Relaxed structures from a DFT study of the etch step (*N)2(*NH)SiF + HF(g) → (*N)2SiF2···*NH2 (HF adding across the Si-N back bond (to *NH); biaxially strained by +4%) on β-Si3N4(0001) with 6.0 NH2 and 6.0 NH per nm²

They can include metastable forms, forms that only their symmetry keeps from distorting, and reference structures, such as a clean host or a free molecule. Many lattices were held, and may come from another functional. Learned potentials proposed many of the starting structures, and made any amorphous part.

A slab (2 F, 44 H, 68 N and 45 Si atoms), relaxed in r2SCAN+rVV10 with the first 60 atoms held:
159
Lattice="13.6845 0 0 -6.8422 11.8511 0 0 0 25" pbc="T T F"
H 11.343 1.016 6
H 7.133 1.415 6
H 2.05 1.52 6
H 4.501 4.966 6
H 0.291 5.365 6
H 8.892 5.47 6
H -2.341 8.916 6
H 7.133 9.316 6
H 2.05 9.421 6
H 4.728 1.94 6.36
H -0.684 2.836 6.36
H 9.639 3.125 6.359
H -2.114 5.891 6.36
H 6.159 6.786 6.36
H 2.797 7.075 6.359
H 4.728 9.841 6.36
H -0.684 10.736 6.36
H -4.045 11.026 6.359
N 9.123 0 7.197
Si 10.906 0.221 7.197
Si 8.04 1.434 7.197
Si 1.581 2.296 7.197
N -0.212 2.488 7.197
N 4.794 2.523 7.197
N 9.102 2.89 7.197
N 2.281 3.95 7.197
Si 4.064 4.171 7.197
Si 1.198 5.384 7.197
Si 8.423 6.246 7.197
N 6.631 6.438 7.197
N -2.049 6.474 7.197
N 2.26 6.84 7.197
N -4.561 7.901 7.197
Si -2.779 8.122 7.197
Si 8.04 9.334 7.197
Si 1.581 10.196 7.197
N -0.211 10.389 7.197
N 4.794 10.424 7.197
N -4.582 10.79 7.197
N 4.561 0 8.649
N 11.424 1.061 8.649
N 2.049 1.427 8.649
N 7.054 1.462 8.649
Si 5.262 1.655 8.649
Si -1.198 2.517 8.649
Si 9.621 3.729 8.649
N -2.281 3.95 8.649
N 4.582 5.011 8.649
N 0.212 5.413 8.649
N 8.891 5.378 8.649
Si -1.581 5.605 8.649
Si 5.645 6.467 8.649
Si 2.779 7.68 8.649
N 4.561 7.901 8.649
N -2.26 8.961 8.649
N 2.049 9.328 8.649
N 7.054 9.363 8.649
Si 5.262 9.555 8.649
Si -1.198 10.418 8.649
Si -4.064 11.63 8.649
N 9.123 0.003 10.1
Si 10.902 0.192 10.082
Si 8.068 1.448 10.074
Si 1.564 2.323 10.058
N -0.22 2.48 10.095
N 4.793 2.521 10.073
N 9.115 2.899 10.08
N 2.28 3.957 10.098
Si 4.062 4.149 10.073
Si 1.225 5.402 10.074
Si 8.401 6.262 10.075
N 6.622 6.438 10.074
N -2.043 6.461 10.08
N 2.264 6.852 10.079
N 9.12 7.897 10.093
Si -2.788 8.093 10.078
Si 8.06 9.336 10.076
Si 1.553 10.216 10.075
N -0.225 10.389 10.077
N 4.799 10.419 10.079
N -4.573 10.792 10.085
N 11.421 1.046 11.535
N 2.084 1.451 11.483
N 7.047 1.478 11.497
Si 5.283 1.634 11.515
Si -1.228 2.479 11.548
Si 9.632 3.762 11.533
N 4.588 5.02 11.502
N 0.217 5.409 11.51
N 8.894 5.378 11.507
Si -1.555 5.582 11.531
Si 5.617 6.473 11.522
Si 2.785 7.725 11.526
N -2.278 8.964 11.506
N 2.029 9.328 11.507
N 7.047 9.343 11.501
Si 5.285 9.541 11.533
Si -1.245 10.403 11.523
Si -4.05 11.661 11.527
N 4.562 0.008 11.618
N 4.558 7.909 11.628
N -2.261 3.935 11.656
N 4.71 2.586 12.842
Si 8.052 1.407 12.918
N -0.089 2.423 12.926
Si 1.667 2.398 12.856
N 9.09 2.8 12.857
Si 4.038 4.185 12.925
Si 1.227 5.383 12.931
Si 8.443 6.308 12.924
N -2.116 6.527 12.855
N 6.713 6.494 12.855
N 2.258 6.771 12.864
Si -2.821 8.112 12.949
Si 8.065 9.314 12.928
Si 1.563 10.234 12.927
N -0.157 10.428 12.857
N 4.703 10.481 12.863
N -4.642 10.751 12.861
Si 10.813 0.197 12.954
N 2.292 3.99 13.034
N -4.563 7.921 13.026
N 2.23 11.846 13.028
H 4.465 2.002 13.636
H 9.814 2.75 13.575
H -0.398 3.121 13.614
H -2.513 5.931 13.584
H 2.993 6.711 13.571
H 6.407 7.178 13.551
H 4.356 9.872 13.605
H -0.483 11.077 13.574
H -4.632 11.258 13.74
H -0.062 1.058 13.901
F 2.233 1.6 14.137
N 7.046 1.359 14.324
N 4.478 5.077 14.326
N 0.22 5.262 14.321
N 9.015 5.482 14.32
N 7.081 9.238 14.337
N 2.128 9.404 14.327
N 11.087 1.091 14.408
H 5.452 5.347 14.404
H -0.487 5.979 14.442
H 1.844 8.436 14.423
N -2.314 8.809 14.433
H 6.457 2.168 14.481
H 8.71 4.529 14.465
H -1.337 9.081 14.45
H 6.51 10.058 14.509
F 0.015 0.365 14.59
H -2.872 9.583 14.771
H 11.977 1.015 14.88
H 10.342 0.949 15.077
H 7.499 1.084 15.186
H 4.103 4.767 15.212
H 0.677 5.051 15.197
H 9.056 6.003 15.185
H 7.576 8.979 15.181
H 2.048 9.893 15.209

A slab (2 F, 44 H, 68 N and 45 Si atoms), relaxed in r2SCAN+rVV10 with the first 60 atoms held:
159
Lattice="13.6845 0 0 -6.8422 11.8511 0 0 0 25" pbc="T T F"
H 11.343 1.016 6
H 7.133 1.415 6
H 2.05 1.52 6
H 4.501 4.966 6
H 0.291 5.365 6
H 8.892 5.47 6
H -2.341 8.916 6
H 7.133 9.316 6
H 2.05 9.421 6
H 4.728 1.94 6.36
H -0.684 2.836 6.36
H 9.639 3.125 6.359
H -2.114 5.891 6.36
H 6.159 6.786 6.36
H 2.797 7.075 6.359
H 4.728 9.841 6.36
H -0.684 10.736 6.36
H -4.045 11.026 6.359
N 9.123 0 7.197
Si 10.906 0.221 7.197
Si 8.04 1.434 7.197
Si 1.581 2.296 7.197
N -0.212 2.488 7.197
N 4.794 2.523 7.197
N 9.102 2.89 7.197
N 2.281 3.95 7.197
Si 4.064 4.171 7.197
Si 1.198 5.384 7.197
Si 8.423 6.246 7.197
N 6.631 6.438 7.197
N -2.049 6.474 7.197
N 2.26 6.84 7.197
N -4.561 7.901 7.197
Si -2.779 8.122 7.197
Si 8.04 9.334 7.197
Si 1.581 10.196 7.197
N -0.211 10.389 7.197
N 4.794 10.424 7.197
N -4.582 10.79 7.197
N 4.561 0 8.649
N 11.424 1.061 8.649
N 2.049 1.427 8.649
N 7.054 1.462 8.649
Si 5.262 1.655 8.649
Si -1.198 2.517 8.649
Si 9.621 3.729 8.649
N -2.281 3.95 8.649
N 4.582 5.011 8.649
N 0.212 5.413 8.649
N 8.891 5.378 8.649
Si -1.581 5.605 8.649
Si 5.645 6.467 8.649
Si 2.779 7.68 8.649
N 4.561 7.901 8.649
N -2.26 8.961 8.649
N 2.049 9.328 8.649
N 7.054 9.363 8.649
Si 5.262 9.555 8.649
Si -1.198 10.418 8.649
Si -4.064 11.63 8.649
Si 10.908 0.184 10.076
Si 8.074 1.437 10.07
Si 1.571 2.302 10.116
N -0.225 2.502 10.089
N 4.804 2.521 10.071
N 9.106 2.897 10.076
N 2.28 3.943 10.11
Si 4.058 4.145 10.077
Si 1.224 5.386 10.073
Si 8.389 6.269 10.072
N 6.611 6.429 10.081
N -2.042 6.479 10.068
N 2.257 6.846 10.074
N 9.119 7.899 10.093
Si -2.789 8.104 10.076
Si 8.065 9.341 10.073
Si 1.557 10.207 10.079
N -0.218 10.386 10.076
N 4.805 10.415 10.079
N -4.562 10.785 10.083
N 2.292 11.846 10.107
N 11.44 1.058 11.523
N 7.079 1.454 11.501
Si 5.312 1.642 11.511
Si -1.303 2.55 11.462
Si 9.596 3.786 11.515
N 4.545 5.012 11.514
N 0.205 5.393 11.505
N 8.863 5.388 11.507
Si -1.563 5.611 11.512
Si 5.596 6.443 11.531
Si 2.784 7.7 11.525
N -2.27 8.969 11.506
N 2.043 9.321 11.514
N 7.053 9.341 11.5
Si 5.294 9.515 11.519
Si -1.231 10.412 11.525
Si -4.039 11.65 11.535
N 4.579 0.016 11.611
N 2.025 1.403 11.559
N 11.366 3.985 11.592
N 4.555 7.893 11.626
N 4.819 2.616 12.833
N 9.099 2.807 12.847
N -2.126 6.535 12.847
N 4.721 10.452 12.85
Si 10.873 0.181 12.939
Si 8.081 1.402 12.926
N -0.253 2.71 12.91
Si 3.978 4.127 12.929
Si 1.245 5.318 12.919
Si 8.421 6.307 12.928
N 6.693 6.478 12.866
N 2.272 6.713 12.851
Si -2.827 8.123 12.946
Si 8.079 9.307 12.922
Si 1.595 10.24 12.932
N -0.125 10.448 12.852
N -4.561 10.688 12.862
N -4.567 7.908 13.032
N 9.135 0.005 13.07
Si 1.614 2.144 13.111
N 2.22 3.868 13.077
H -0.375 3.663 13.292
H 3.017 6.636 13.549
H 4.505 2.012 13.587
H -0.754 2.147 13.611
H 9.718 2.929 13.643
H -2.513 5.933 13.574
H 6.375 7.143 13.573
H 4.3 9.847 13.559
H -0.453 11.093 13.571
H -4.616 11.229 13.72
F 0.77 0.916 13.952
F 2.82 1.709 14.19
N 7.09 1.349 14.334
N 4.395 5.053 14.328
N 0.18 5.273 14.281
N 8.988 5.475 14.333
N 7.086 9.268 14.327
N 2.162 9.385 14.317
N 11.45 0.982 14.368
H 5.375 5.29 14.425
H -0.478 6.038 14.379
H 1.895 8.408 14.376
N -2.306 8.811 14.432
H -1.319 9.048 14.442
H 6.401 10.009 14.412
H 6.431 2.108 14.461
H 8.546 4.59 14.545
H 12.323 0.623 14.743
H -2.828 9.626 14.731
H 10.785 1.106 15.118
H 7.533 1.096 15.206
H 4.013 4.72 15.203
H 0.584 5.012 15.171
H 9.077 6.042 15.166
H 7.566 9.112 15.203
H 2.056 9.842 15.212

A slab (2 F, 44 H, 68 N and 45 Si atoms), relaxed in r2SCAN+rVV10 with the first 60 atoms held:
159
Lattice="13.6845 0 0 -6.8422 11.8511 0 0 0 25" pbc="T T F"
H 11.343 1.016 6
H 7.133 1.415 6
H 2.05 1.52 6
H 4.501 4.966 6
H 0.291 5.365 6
H 8.892 5.47 6
H -2.341 8.916 6
H 7.133 9.316 6
H 2.05 9.421 6
H 4.728 1.94 6.36
H -0.684 2.836 6.36
H 9.639 3.125 6.359
H -2.114 5.891 6.36
H 6.159 6.786 6.36
H 2.797 7.075 6.359
H 4.728 9.841 6.36
H -0.684 10.736 6.36
H -4.045 11.026 6.359
N 9.123 0 7.197
Si 10.906 0.221 7.197
Si 8.04 1.434 7.197
Si 1.581 2.296 7.197
N -0.212 2.488 7.197
N 4.794 2.523 7.197
N 9.102 2.89 7.197
N 2.281 3.95 7.197
Si 4.064 4.171 7.197
Si 1.198 5.384 7.197
Si 8.423 6.246 7.197
N 6.631 6.438 7.197
N -2.049 6.474 7.197
N 2.26 6.84 7.197
N -4.561 7.901 7.197
Si -2.779 8.122 7.197
Si 8.04 9.334 7.197
Si 1.581 10.196 7.197
N -0.211 10.389 7.197
N 4.794 10.424 7.197
N -4.582 10.79 7.197
N 4.561 0 8.649
N 11.424 1.061 8.649
N 2.049 1.427 8.649
N 7.054 1.462 8.649
Si 5.262 1.655 8.649
Si -1.198 2.517 8.649
Si 9.621 3.729 8.649
N -2.281 3.95 8.649
N 4.582 5.011 8.649
N 0.212 5.413 8.649
N 8.891 5.378 8.649
Si -1.581 5.605 8.649
Si 5.645 6.467 8.649
Si 2.779 7.68 8.649
N 4.561 7.901 8.649
N -2.26 8.961 8.649
N 2.049 9.328 8.649
N 7.054 9.363 8.649
Si 5.262 9.555 8.649
Si -1.198 10.418 8.649
Si -4.064 11.63 8.649
N 9.124 0 10.101
Si 10.898 0.192 10.069
Si 8.066 1.442 10.077
Si 1.562 2.323 10.065
N -0.22 2.488 10.08
N 4.8 2.515 10.081
N 9.111 2.898 10.085
N 2.282 3.956 10.101
Si 4.063 4.144 10.076
Si 1.226 5.403 10.075
Si 8.4 6.267 10.074
N 6.619 6.432 10.078
N -2.041 6.469 10.076
N 2.263 6.855 10.08
N 9.122 7.899 10.091
Si -2.786 8.098 10.078
Si 8.064 9.337 10.075
Si 1.555 10.212 10.081
N -0.224 10.387 10.078
N 4.799 10.417 10.077
N -4.576 10.795 10.086
N 11.419 1.066 11.504
N 2.058 1.447 11.499
N 7.059 1.454 11.51
Si 5.291 1.625 11.526
Si -1.234 2.511 11.524
Si 9.629 3.777 11.526
N 4.583 5.003 11.512
N 0.218 5.417 11.509
N 8.894 5.393 11.511
Si -1.553 5.591 11.524
Si 5.61 6.456 11.526
Si 2.782 7.725 11.532
N -2.275 8.965 11.509
N 2.044 9.336 11.517
N 7.053 9.334 11.501
Si 5.292 9.522 11.517
Si -1.235 10.404 11.528
Si -4.058 11.666 11.529
N 4.559 0.003 11.627
N -2.275 3.957 11.632
N 4.56 7.897 11.628
N 9.072 2.822 12.85
N -0.131 10.425 12.848
N 4.741 10.479 12.837
Si 10.854 0.189 12.9
Si 8.073 1.403 12.935
Si 1.583 2.371 12.879
N -0.138 2.532 12.88
N 4.714 2.57 12.857
Si 4.018 4.162 12.934
Si 1.229 5.367 12.932
Si 8.435 6.316 12.925
N -2.116 6.533 12.85
N 6.706 6.478 12.862
N 2.262 6.753 12.862
Si -2.822 8.117 12.948
Si 8.057 9.316 12.937
N -4.654 10.751 12.86
N -4.564 7.925 13.032
Si 1.59 10.239 12.96
N 9.129 0.01 13.051
N 2.276 3.953 13.058
H -0.419 3.263 13.54
H 4.463 1.982 13.646
H -2.443 5.936 13.609
H 2.991 6.7 13.575
H 6.393 7.156 13.561
H -0.484 10.989 13.619
H 9.441 3.153 13.734
H 4.534 9.923 13.663
H -4.496 11.191 13.759
F 2.047 1.537 14.18
H 12.382 1.254 14.31
N 4.456 5.063 14.332
N 0.215 5.272 14.325
N 11.435 0.883 14.411
N 7.114 1.367 14.36
H 5.426 5.341 14.421
N 8.96 5.495 14.361
N -2.316 8.79 14.441
N 7.098 9.226 14.358
N 2.012 9.47 14.416
H -0.434 6.038 14.465
H 1.879 8.475 14.518
H -1.336 9.041 14.511
H 6.486 2.134 14.557
H 6.423 9.935 14.614
H 8.374 4.736 14.684
H 10.853 1.615 14.802
H -2.884 9.521 14.848
H 2.712 9.841 15.046
H 9.178 6.109 15.136
H 7.512 0.968 15.197
H 4.063 4.778 15.218
H 0.68 5.038 15.193
H 7.546 8.851 15.182
H 4.595 11.549 15.324
F 4.568 10.662 15.821

A slab (2 F, 44 H, 68 N and 45 Si atoms), relaxed in r2SCAN+rVV10 with the first 60 atoms held:
159
Lattice="13.6845 0 0 -6.8422 11.8511 0 0 0 25" pbc="T T F"
H 11.343 1.016 6
H 7.133 1.415 6
H 2.05 1.52 6
H 4.501 4.966 6
H 0.291 5.365 6
H 8.892 5.47 6
H -2.341 8.916 6
H 7.133 9.316 6
H 2.05 9.421 6
H 4.728 1.94 6.36
H -0.684 2.836 6.36
H 9.639 3.125 6.359
H -2.114 5.891 6.36
H 6.159 6.786 6.36
H 2.797 7.075 6.359
H 4.728 9.841 6.36
H -0.684 10.736 6.36
H -4.045 11.026 6.359
N 9.123 0 7.197
Si 10.906 0.221 7.197
Si 8.04 1.434 7.197
Si 1.581 2.296 7.197
N -0.212 2.488 7.197
N 4.794 2.523 7.197
N 9.102 2.89 7.197
N 2.281 3.95 7.197
Si 4.064 4.171 7.197
Si 1.198 5.384 7.197
Si 8.423 6.246 7.197
N 6.631 6.438 7.197
N -2.049 6.474 7.197
N 2.26 6.84 7.197
N -4.561 7.901 7.197
Si -2.779 8.122 7.197
Si 8.04 9.334 7.197
Si 1.581 10.196 7.197
N -0.211 10.389 7.197
N 4.794 10.424 7.197
N -4.582 10.79 7.197
N 4.561 0 8.649
N 11.424 1.061 8.649
N 2.049 1.427 8.649
N 7.054 1.462 8.649
Si 5.262 1.655 8.649
Si -1.198 2.517 8.649
Si 9.621 3.729 8.649
N -2.281 3.95 8.649
N 4.582 5.011 8.649
N 0.212 5.413 8.649
N 8.891 5.378 8.649
Si -1.581 5.605 8.649
Si 5.645 6.467 8.649
Si 2.779 7.68 8.649
N 4.561 7.901 8.649
N -2.26 8.961 8.649
N 2.049 9.328 8.649
N 7.054 9.363 8.649
Si 5.262 9.555 8.649
Si -1.198 10.418 8.649
Si -4.064 11.63 8.649
N 9.123 0 10.107
Si 10.903 0.191 10.078
Si 8.068 1.446 10.076
Si 1.559 2.32 10.061
N -0.221 2.485 10.081
N 4.797 2.515 10.08
N 9.108 2.899 10.078
N 2.28 3.955 10.104
Si 4.062 4.145 10.076
Si 1.223 5.402 10.077
Si 8.4 6.262 10.078
N 6.62 6.435 10.078
N -2.042 6.464 10.078
N 2.265 6.851 10.078
N -4.561 7.9 10.106
Si -2.781 8.092 10.078
Si 8.065 9.343 10.078
Si 1.556 10.214 10.077
N -0.223 10.389 10.078
N 4.8 10.416 10.077
N -4.58 10.802 10.078
N 11.427 1.052 11.514
N 2.058 1.44 11.496
N 7.056 1.471 11.51
Si 5.287 1.627 11.523
Si -1.234 2.497 11.531
Si 9.631 3.762 11.527
N 4.587 5.005 11.512
N 0.215 5.421 11.512
N 8.884 5.375 11.512
Si -1.558 5.582 11.529
Si 5.614 6.462 11.527
Si 2.788 7.717 11.527
N -2.256 8.956 11.511
N 2.038 9.327 11.512
N 7.057 9.365 11.509
Si 5.289 9.534 11.528
Si -1.232 10.406 11.527
Si -4.057 11.658 11.527
N 4.56 0 11.629
N -2.275 3.946 11.632
N 4.561 7.902 11.626
Si 10.86 0.205 12.94
Si 8.076 1.403 12.929
Si 1.583 2.383 12.858
N -0.126 2.517 12.871
N 4.704 2.567 12.854
N 9.114 2.794 12.859
Si 4.024 4.164 12.933
Si 1.226 5.365 12.935
Si 8.434 6.295 12.932
N -2.137 6.516 12.858
N 6.708 6.496 12.862
N 2.269 6.748 12.859
Si -2.825 8.113 12.935
Si 8.07 9.31 12.937
Si 1.589 10.241 12.934
N -0.135 10.445 12.858
N 4.711 10.469 12.855
N -4.597 10.715 12.858
N 9.117 0 13.066
N 2.282 3.955 13.06
N -4.563 7.905 13.065
H 4.45 1.975 13.64
H 9.861 2.718 13.553
H -0.448 3.175 13.585
H -2.569 5.909 13.559
H 3.006 6.687 13.565
H 6.405 7.19 13.55
H 4.328 9.863 13.583
H -3.921 10.724 13.62
H -0.455 11.11 13.563
F 2.053 1.551 14.185
N 11.283 1.109 14.344
N 7.063 1.355 14.33
N 4.471 5.064 14.329
N 0.215 5.274 14.323
N 9.003 5.444 14.32
N -2.366 9.02 14.326
N 7.06 9.233 14.333
N 2.149 9.392 14.324
H 8.738 4.467 14.385
H 5.443 5.341 14.401
H -0.489 5.995 14.429
H 1.865 8.423 14.407
H -1.382 9.253 14.406
H 12.272 1.201 14.547
H 6.448 2.151 14.455
H 6.441 10.027 14.456
H 0.982 0.633 15.064
H 10.807 0.808 15.185
H 7.536 1.141 15.199
H 4.1 4.76 15.218
H 0.655 5.048 15.204
H 8.894 5.91 15.21
H -2.739 8.707 15.212
H 7.564 9.081 15.198
H 2.081 9.87 15.212
F 0.328 0.295 15.648

A slab (2 F, 44 H, 68 N and 45 Si atoms), relaxed in r2SCAN+rVV10 with the first 60 atoms held:
159
Lattice="13.6845 0 0 -6.8422 11.8511 0 0 0 25" pbc="T T F"
H 11.343 1.016 6
H 7.133 1.415 6
H 2.05 1.52 6
H 4.501 4.966 6
H 0.291 5.365 6
H 8.892 5.47 6
H -2.341 8.916 6
H 7.133 9.316 6
H 2.05 9.421 6
H 4.728 1.94 6.36
H -0.684 2.836 6.36
H 9.639 3.125 6.359
H -2.114 5.891 6.36
H 6.159 6.786 6.36
H 2.797 7.075 6.359
H 4.728 9.841 6.36
H -0.684 10.736 6.36
H -4.045 11.026 6.359
N 9.123 0 7.197
Si 10.906 0.221 7.197
Si 8.04 1.434 7.197
Si 1.581 2.296 7.197
N -0.212 2.488 7.197
N 4.794 2.523 7.197
N 9.102 2.89 7.197
N 2.281 3.95 7.197
Si 4.064 4.171 7.197
Si 1.198 5.384 7.197
Si 8.423 6.246 7.197
N 6.631 6.438 7.197
N -2.049 6.474 7.197
N 2.26 6.84 7.197
N -4.561 7.901 7.197
Si -2.779 8.122 7.197
Si 8.04 9.334 7.197
Si 1.581 10.196 7.197
N -0.211 10.389 7.197
N 4.794 10.424 7.197
N -4.582 10.79 7.197
N 4.561 0 8.649
N 11.424 1.061 8.649
N 2.049 1.427 8.649
N 7.054 1.462 8.649
Si 5.262 1.655 8.649
Si -1.198 2.517 8.649
Si 9.621 3.729 8.649
N -2.281 3.95 8.649
N 4.582 5.011 8.649
N 0.212 5.413 8.649
N 8.891 5.378 8.649
Si -1.581 5.605 8.649
Si 5.645 6.467 8.649
Si 2.779 7.68 8.649
N 4.561 7.901 8.649
N -2.26 8.961 8.649
N 2.049 9.328 8.649
N 7.054 9.363 8.649
Si 5.262 9.555 8.649
Si -1.198 10.418 8.649
Si -4.064 11.63 8.649
N 9.122 0 10.107
Si 10.903 0.191 10.078
Si 8.068 1.445 10.077
Si 1.559 2.32 10.061
N -0.221 2.485 10.081
N 4.797 2.515 10.079
N 9.108 2.899 10.078
N 2.28 3.955 10.104
Si 4.062 4.145 10.076
Si 1.224 5.402 10.077
Si 8.4 6.262 10.078
N 6.62 6.435 10.077
N -2.042 6.464 10.078
N 2.265 6.851 10.078
N -4.561 7.899 10.105
Si -2.781 8.093 10.078
Si 8.065 9.343 10.078
Si 1.556 10.214 10.078
N -0.223 10.389 10.078
N 4.8 10.416 10.077
N -4.58 10.801 10.078
N 11.426 1.053 11.513
N 2.059 1.44 11.496
N 7.056 1.471 11.511
Si 5.287 1.627 11.523
Si -1.234 2.498 11.531
Si 9.631 3.762 11.527
N 4.586 5.005 11.512
N 0.216 5.421 11.512
N 8.884 5.375 11.512
Si -1.556 5.583 11.529
Si 5.614 6.462 11.527
Si 2.788 7.718 11.527
N -2.258 8.957 11.511
N 2.038 9.327 11.511
N 7.057 9.366 11.509
Si 5.289 9.535 11.528
Si -1.232 10.405 11.527
Si -4.057 11.658 11.527
N 4.56 0 11.629
N -2.275 3.947 11.633
N 4.562 7.902 11.626
Si 10.86 0.205 12.939
Si 8.077 1.403 12.928
Si 1.583 2.383 12.858
N -0.126 2.517 12.871
N 4.703 2.566 12.854
N 9.115 2.794 12.859
Si 4.023 4.164 12.933
Si 1.227 5.365 12.935
Si 8.434 6.295 12.932
N -2.133 6.519 12.859
N 6.707 6.496 12.862
N 2.269 6.749 12.859
Si -2.827 8.113 12.935
Si 8.069 9.31 12.937
Si 1.591 10.241 12.934
N -0.134 10.442 12.858
N 4.713 10.471 12.854
N -4.599 10.716 12.859
N 9.117 0 13.065
N 2.281 3.955 13.06
N -4.564 7.905 13.064
H 6.404 7.191 13.55
H 4.445 1.974 13.638
H 9.865 2.715 13.55
H -0.45 3.172 13.587
H -2.559 5.912 13.562
H 3.004 6.69 13.566
H 4.337 9.866 13.586
H -3.92 10.722 13.62
H -0.456 11.103 13.567
F 2.054 1.55 14.184
N 11.282 1.112 14.343
N 7.064 1.358 14.331
N 4.471 5.063 14.329
N 0.217 5.279 14.325
N 9.003 5.446 14.321
N -2.373 9.019 14.33
N 7.059 9.23 14.332
N 2.155 9.396 14.324
H 6.446 2.152 14.448
H 8.744 4.468 14.389
H 5.443 5.339 14.402
H -0.482 6.004 14.432
H 1.865 8.43 14.422
H -1.39 9.246 14.423
H 12.271 1.201 14.547
H 6.451 10.031 14.468
H 0.987 0.61 15.055
H 10.802 0.818 15.185
H 7.542 1.157 15.2
H 4.098 4.762 15.219
H 0.655 5.047 15.205
H 8.895 5.914 15.21
H -2.761 8.714 15.212
H 7.56 9.057 15.195
H 2.113 9.884 15.208
F 0.335 0.267 15.638
